Relaxed structures: Pm-3m SmRh(110) on I-42m Cu2CdGeTe4(110)

6 cells of SmRh(110) on 2 of Cu2CdGeTe4(110), with [1-12] along [1-10]; the film is strained by +2.4% and −0.6% in the plane and −0.8% along its normal. The learned potential PET-MAD placed the film on the substrate, for up to three pairs of terminations. DFT then relaxed up to 6 Å on each side of the interface, with the rest of the substrate held and the rest of the film rigid, and the same atoms of each slab alone.

The interface (12 Cd, 24 Cu, 12 Ge, 30 Rh, 30 Sm and 48 Te atoms), relaxed in r2SCAN+rVV10:
156
Lattice="5.1251 7.0316 0 -9.6473 7.0316 0 0 0 50.4" pbc="T T F"
Te -0.832 1.074 6.991
Te -3.093 8.106 6.991
Cu -5.312 7.643 7.793
Cu 2.074 7.643 7.793
Te -1.893 4.441 8.949
Te -4.154 11.473 8.949
Ge -2.286 7.031 9.152
Ge 5.101 7.031 9.152
Te -7.111 7.768 9.416
Te 0.275 7.768 9.416
Cd -4.286 3.441 9.829
Cd -6.547 10.473 9.829
Te -1.246 0.991 11.288
Cu -1.269 3.588 11.293
Te -3.507 8.023 11.288
Cu -3.53 10.62 11.293
Cu -5.831 7.014 11.508
Cu 1.556 7.014 11.508
Te 1.21 4.488 11.577
Te -1.051 11.52 11.577
Cd 0 0 13.608
Ge -4.824 3.516 13.608
Ge 2.563 3.516 13.608
Te -2.287 4.205 13.608
Cd -2.261 7.032 13.608
Te -6.964 7.921 13.608
Te 0.422 7.922 13.608
Te -4.548 11.237 13.608
Te -6.152 4.484 15.66
Te 1.234 4.484 15.66
Cu -1.131 3.516 15.784
Cu -5.954 7.032 15.784
Cu 1.432 7.032 15.784
Cu -3.392 10.547 15.784
Te -1.329 0.968 15.908
Te -3.59 8 15.908
Ge 0 0 17.959
Cd -4.824 3.516 17.959
Cd 2.563 3.516 17.959
Te -2.141 4.406 17.959
Ge -2.261 7.032 17.959
Te -7.111 7.721 17.959
Te 0.276 7.721 17.959
Te -4.402 11.437 17.959
Te -1.329 0.968 20.01
Te -3.59 8 20.01
Cu -1.131 3.516 20.134
Cu -5.954 7.032 20.134
Cu 1.432 7.032 20.134
Cu -3.392 10.547 20.134
Te -6.152 4.484 20.258
Te 1.234 4.484 20.258
Cd 0 0 22.31
Ge -4.824 3.516 22.31
Ge 2.563 3.516 22.31
Te -2.287 4.205 22.31
Cd -2.261 7.032 22.31
Te -6.964 7.921 22.31
Te 0.422 7.922 22.31
Te -4.548 11.237 22.31
Te -6.152 4.484 24.361
Te 1.234 4.484 24.361
Cu -1.131 3.516 24.485
Cu -5.954 7.032 24.485
Cu 1.432 7.032 24.485
Cu -3.392 10.547 24.485
Te -1.329 0.968 24.609
Te -3.59 8 24.609
Ge 0 0 26.66
Cd -4.824 3.516 26.66
Cd 2.563 3.516 26.66
Te -2.141 4.406 26.66
Ge -2.261 7.032 26.66
Te -7.111 7.721 26.66
Te 0.276 7.721 26.66
Te -4.402 11.437 26.66
Cu -5.699 6.602 28.429
Te 1.137 4.324 28.827
Cu 1.511 6.856 28.751
Te -1.305 11.285 28.783
Cu -1.433 3.404 28.926
Te -3.528 7.761 28.919
Te 3.895 7.849 28.891
Cu -3.938 10.355 29.04
Ge -4.012 3.596 29.784
Ge -6.208 10.647 30.099
Te 0.588 8.224 30.978
Cd -2.037 6.776 31.338
Te -1.073 3.748 31.615
Cd 0.106 0.588 31.651
Te -6.66 8.44 31.69
Te -3.346 10.596 31.831
Te 2.837 5.598 31.912
Te -4.645 5.025 32.008
Cu -0.973 9.934 32.23
Cu 0.359 5.703 32.392
Sm -2.316 1.916 33.794
Sm 1.065 3.075 33.809
Sm -7.184 5.78 33.755
Rh -1.608 5.184 33.98
Sm -3.844 7.036 34.082
Sm -0.433 7.902 34.113
Sm -5.21 11.367 34.131
Rh -4.438 3.62 34.245
Rh -6.207 8.536 34.345
Rh -2.731 9.523 34.274
Rh 0.093 0.235 34.354
Rh 1.965 6.29 34.385
Rh -0.657 2.648 36.369
Rh 2.678 3.806 36.446
Sm -2.997 4.444 36.442
Sm 0.25 5.481 36.401
Rh -5.456 6.311 36.442
Sm -1.18 10.434 36.416
Rh -2.113 7.396 36.476
Sm -7.882 7.974 36.515
Rh 1.211 8.52 36.461
Rh -3.584 12.113 36.454
Sm 3.591 6.786 36.56
Sm -4.503 9.189 36.609
Rh 0.14 0.365 38.888
Sm -2.272 2.123 38.888
Sm 1.045 3.295 38.888
Rh -4.684 3.881 38.888
Rh -1.367 5.053 38.888
Sm -7.095 5.639 38.888
Rh 1.949 6.225 38.888
Sm -3.779 6.811 38.888
Sm -0.463 7.983 38.888
Rh -6.191 8.569 38.888
Rh -2.875 9.741 38.888
Sm -5.287 11.499 38.888
Sm -3.025 4.468 41.21
Sm 0.291 5.64 41.21
Sm 3.607 6.812 41.21
Sm -7.849 7.984 41.21
Sm -4.533 9.156 41.21
Sm -1.217 10.328 41.21
Rh -0.615 2.706 41.296
Rh 2.701 3.878 41.296
Rh -5.439 6.222 41.296
Rh -2.122 7.394 41.296
Rh 1.194 8.566 41.296
Rh -3.63 12.082 41.296
Rh 0.139 0.364 43.347
Rh -4.684 3.88 43.347
Rh -1.368 5.052 43.347
Rh 1.948 6.224 43.347
Rh -6.192 8.568 43.347
Rh -2.876 9.739 43.347
Sm -2.273 2.125 43.587
Sm 1.044 3.296 43.587
Sm -7.096 5.64 43.587
Sm -3.78 6.812 43.587
Sm -0.464 7.984 43.587
Sm -5.288 11.5 43.587

The strained slab of Pm-3m SmRh(110) alone (30 Rh and 30 Sm atoms), relaxed in r2SCAN+rVV10:
60
Lattice="5.1251 7.0316 0 -9.6473 7.0316 0 0 0 22.4" pbc="T T F"
Sm -2.268 2.084 6.294
Sm 1.049 3.256 6.294
Sm -7.091 5.6 6.294
Sm -3.775 6.772 6.294
Sm -0.459 7.944 6.294
Sm -5.282 11.46 6.294
Rh 0.144 0.329 6.646
Rh -4.68 3.844 6.646
Rh -1.363 5.016 6.646
Rh 1.953 6.188 6.646
Rh -6.187 8.532 6.646
Rh -2.871 9.704 6.646
Rh -0.609 2.67 8.699
Rh 2.707 3.842 8.699
Rh -5.433 6.186 8.699
Rh -2.117 7.358 8.699
Rh 1.2 8.53 8.699
Rh -3.624 12.046 8.699
Sm -3.021 4.428 8.797
Sm 0.296 5.6 8.797
Sm 3.612 6.772 8.797
Sm -7.844 7.944 8.797
Sm -4.528 9.116 8.797
Sm -1.212 10.287 8.797
Rh 0.145 0.325 11.2
Sm -2.267 2.083 11.2
Sm 1.049 3.255 11.2
Rh -4.679 3.841 11.2
Rh -1.363 5.013 11.2
Sm -7.091 5.599 11.2
Rh 1.954 6.185 11.2
Sm -3.775 6.771 11.2
Sm -0.458 7.942 11.2
Rh -6.186 8.528 11.2
Rh -2.87 9.7 11.2
Sm -5.282 11.458 11.2
Sm -3.021 4.428 13.521
Sm 0.295 5.6 13.521
Sm 3.612 6.772 13.521
Sm -7.845 7.944 13.521
Sm -4.528 9.116 13.521
Sm -1.212 10.288 13.521
Rh -0.61 2.666 13.607
Rh 2.706 3.838 13.607
Rh -5.434 6.182 13.607
Rh -2.118 7.354 13.607
Rh 1.199 8.525 13.607
Rh -3.625 12.041 13.607
Rh 0.144 0.324 15.658
Rh -4.68 3.839 15.658
Rh -1.363 5.011 15.658
Rh 1.953 6.183 15.658
Rh -6.187 8.527 15.658
Rh -2.871 9.699 15.658
Sm -2.268 2.084 15.899
Sm 1.048 3.256 15.899
Sm -7.092 5.6 15.899
Sm -3.776 6.772 15.899
Sm -0.459 7.944 15.899
Sm -5.283 11.46 15.899
